Relaxed point defects in YLaMgSe3Te (Pnma)

Each is one defect in a periodic cell, named by the atoms that it adds and removes. Nearby atoms may have rearranged, and its site needn't be the most stable one. Unless it was free, the lattice is the bulk crystal's, which may come from another functional.

Li in place of one Mg atom (La8LiMg7Se24Te8Y8, charge +1), relaxed in r2SCAN:
56
Lattice="0 8.7596 -7.238 0 8.7596 7.238 13.3303 0 0" pbc="T T T"
Y 13.314 8.735 -7.198
Se 2.548 8.546 -5.988
Te 12.467 10.95 -5.254
Se 5.769 6.623 -5.24
Se 9.152 8.659 -4.809
Mg 1.597 6.554 -4.687
La 2.7 10.95 -4.137
Y 6.575 8.732 -3.534
Y 6.571 13.168 -3.531
La 10.754 6.59 -3.147
Mg 11.881 10.948 -2.583
Se 4.197 4.141 -2.44
Se 4.096 8.951 -2.327
Se 4.085 12.959 -2.336
Te 0.869 6.543 -2.004
Te 7.507 6.512 -1.64
Se 0.964 10.946 -1.614
Te 7.513 15.387 -1.637
Se 0.878 2.187 -1.512
Se 7.363 10.973 -1.439
Se 10.797 4.205 -1.295
Se 10.867 8.972 -1.313
Se 10.868 12.922 -1.315
Mg 5.231 2.19 -1.129
Li 3.545 10.926 -0.668
La 4.075 6.575 -0.554
La 4.067 15.324 -0.557
Y 13.318 4.407 0.038
Y 0.059 8.739 -0.021
Y 0.057 13.158 -0.021
La 9.264 2.191 0.457
La 9.55 10.949 0.596
Te 6.118 10.938 0.895
Mg 8.188 6.437 1.066
Mg 8.187 15.458 1.067
Se 2.548 4.596 1.247
Se 2.592 8.645 1.293
Se 2.59 13.26 1.29
Te 5.887 2.189 1.643
Se 12.493 6.607 1.626
Se 12.488 15.297 1.623
Se 5.772 6.518 1.997
Te 12.559 10.95 2.029
Se 9.244 8.455 2.259
Se 9.239 13.437 2.261
Se 9.151 4.477 2.435
Mg 1.603 6.585 2.553
La 2.41 10.953 3.262
Y 6.737 8.709 3.517
Y 6.726 13.187 3.509
La 10.762 6.553 4.092
Mg 11.818 10.953 4.727
Se 4.201 9.004 4.789
Se 7.593 10.953 5.051
Te 0.854 6.597 5.233
Se 10.794 8.94 5.939

Li in place of one Mg atom (La8LiMg7Se24Te8Y8, atomic moments summing to 0.6 μB), relaxed in r2SCAN:
56
Lattice="0 8.7596 -7.238 0 8.7596 7.238 13.3303 0 0" pbc="T T T"
Se 2.55 8.538 -5.958
Te 12.505 10.952 -5.266
Se 5.756 6.57 -5.223
Se 9.174 8.591 -4.905
Mg 1.55 6.563 -4.684
La 2.705 10.95 -4.117
Y 6.632 8.757 -3.573
Y 6.626 13.15 -3.581
La 10.731 6.574 -3.164
Mg 11.89 10.945 -2.585
Se 4.181 4.17 -2.328
Se 4.16 8.978 -2.305
Se 4.147 12.937 -2.316
Te 0.874 6.578 -1.998
Se 7.511 10.963 -1.933
Te 7.545 6.538 -1.65
Se 0.925 2.185 -1.586
Se 0.976 10.945 -1.59
Te 7.534 15.365 -1.648
Se 10.834 12.919 -1.351
Se 10.844 4.192 -1.319
Se 10.836 8.976 -1.343
Mg 5.21 2.189 -1.063
Li 3.774 10.957 -0.642
La 4.103 6.605 -0.512
La 4.102 15.294 -0.51
Y 0.034 4.389 -0.003
Y 0.004 8.755 0.002
Y 0.001 13.137 0
Y 0.026 17.511 0.001
La 9.299 2.192 0.459
La 9.291 10.951 0.477
Mg 8.151 6.53 1.053
Mg 8.148 15.37 1.055
Se 2.554 4.596 1.273
Se 2.544 8.599 1.296
Se 2.541 13.294 1.289
Te 5.914 10.944 1.467
Te 5.844 2.191 1.636
Se 12.461 6.572 1.605
Se 12.457 15.323 1.599
Se 5.758 6.571 2.008
Te 12.487 10.948 1.986
Se 9.174 4.548 2.338
Se 9.212 8.529 2.267
Se 9.207 13.367 2.267
Mg 1.556 6.566 2.557
La 2.609 10.947 3.197
Y 6.682 13.101 3.549
Y 6.688 8.797 3.551
La 10.731 6.574 4.074
Mg 11.854 10.953 4.675
Se 4.183 8.971 4.906
Te 0.867 6.562 5.244
Se 7.607 10.951 5.203
Se 10.835 8.956 5.917

Li in place of one Mg atom (La16LiMg15Se48Te16Y16, charge -1), relaxed in r2SCAN:
112
Lattice="13.3303 -8.7596 0 -13.3303 -8.7596 0 0 -8.7596 -14.476" pbc="T T T"
Y 0.007 -21.902 -14.466
Y -13.323 -17.515 -14.465
La -4.053 -15.329 -14.001
La 9.3 -15.329 -14.004
Mg -5.195 -19.699 -13.421
Mg 8.135 -19.72 -13.421
Se 2.513 -21.717 -13.147
Se -10.817 -17.7 -13.147
Se 2.509 -17.723 -13.132
Se 2.508 -12.937 -13.131
Se -0.907 -19.708 -12.876
Se -0.907 -10.951 -12.876
Te -7.508 -15.329 -12.834
Te 5.785 -15.33 -12.827
Te -0.896 -24.087 -12.498
Te -0.869 -15.33 -12.489
Se -7.578 -19.7 -12.438
Se 5.752 -19.719 -12.437
Se -4.164 -21.692 -12.184
Se -4.164 -17.72 -12.176
Se 9.166 -17.727 -12.185
Se -4.163 -12.939 -12.176
Mg 1.495 -19.729 -11.901
Mg 1.495 -10.929 -11.901
La 2.629 -15.331 -11.293
La -10.616 -15.329 -11.236
Y 6.657 -17.526 -10.853
Y 6.658 -13.133 -10.853
Y -6.678 -17.488 -10.799
Y -6.678 -13.17 -10.799
La -2.626 -19.702 -10.402
La -2.624 -10.957 -10.401
Mg -1.5 -15.33 -9.797
Mg 11.853 -15.329 -9.802
Se 4.156 -17.326 -9.51
Se -9.172 -13.314 -9.539
Se 4.156 -13.332 -9.512
Se 4.158 -8.585 -9.539
Se -5.751 -15.33 -9.259
Se 7.582 -15.33 -9.264
Te 0.852 -19.706 -9.216
Te 0.852 -10.952 -9.216
Te 7.538 -10.955 -8.866
Te -5.79 -10.943 -8.868
Se 0.903 -15.33 -8.83
Se 0.911 -6.57 -8.823
Se -2.516 -17.321 -8.555
Se -2.515 -13.338 -8.555
Se 10.821 -13.339 -8.566
Se -2.51 -8.56 -8.566
Li -8.148 -15.326 -8.315
Mg 5.187 -15.329 -8.286
La -9.283 -10.996 -7.705
La 4.05 -10.903 -7.706
Y -0.004 -17.519 -7.229
Y -0.003 -13.14 -7.23
Y -0.002 -8.759 -7.232
Y -0.002 -4.381 -7.233
La -4.123 -15.327 -6.808
La 9.285 -15.329 -6.787
Mg -5.191 -10.953 -6.176
Mg 8.14 -10.946 -6.175
Se 2.511 -17.719 -5.91
Se -10.833 -12.938 -5.892
Se 2.511 -12.94 -5.911
Se 2.499 -8.962 -5.893
Se -0.92 -19.71 -5.637
Te -7.513 -15.329 -5.616
Te 5.802 -15.329 -5.596
Se -0.92 -10.951 -5.636
Te -0.871 -15.329 -5.252
Te -0.884 -6.569 -5.257
Se -7.583 -10.953 -5.204
Se 5.747 -10.946 -5.204
Se -4.157 -17.714 -4.948
Se -4.156 -12.944 -4.947
Se 9.17 -12.942 -4.945
Se -4.161 -8.957 -4.947
Mg 1.479 -10.958 -4.668
Mg -11.852 -10.941 -4.668
La 2.625 -15.33 -4.077
La 2.688 -6.571 -4.073
Y -6.672 -13.177 -3.631
Y 6.664 -13.135 -3.609
Y -6.667 -8.764 -3.61
Y 6.659 -8.722 -3.632
La -2.63 -10.948 -3.16
La 10.703 -10.949 -3.162
Mg -1.478 -15.329 -2.565
Mg -1.473 -6.57 -2.56
Se 4.157 -13.338 -2.281
Se -9.173 -8.561 -2.28
Se 4.163 -8.571 -2.262
Se 4.163 -4.569 -2.263
Te 0.87 -10.952 -1.977
Se -5.745 -6.57 -2.015
Se 7.596 -6.57 -1.993
Te 0.87 -2.188 -1.976
Se 0.918 -15.329 -1.594
Te -5.793 -10.962 -1.642
Te 7.538 -10.936 -1.643
Se 0.928 -6.57 -1.602
Se -2.504 -13.338 -1.328
Se -2.508 -8.556 -1.321
Se 10.826 -8.562 -1.328
Se -2.508 -4.583 -1.323
Mg -8.144 -6.57 -1.044
Mg 5.193 -6.57 -1.044
La 4.049 -10.963 -0.429
La -9.281 -10.938 -0.429
Y 0.006 -8.757 0
Y 0.005 -4.383 0
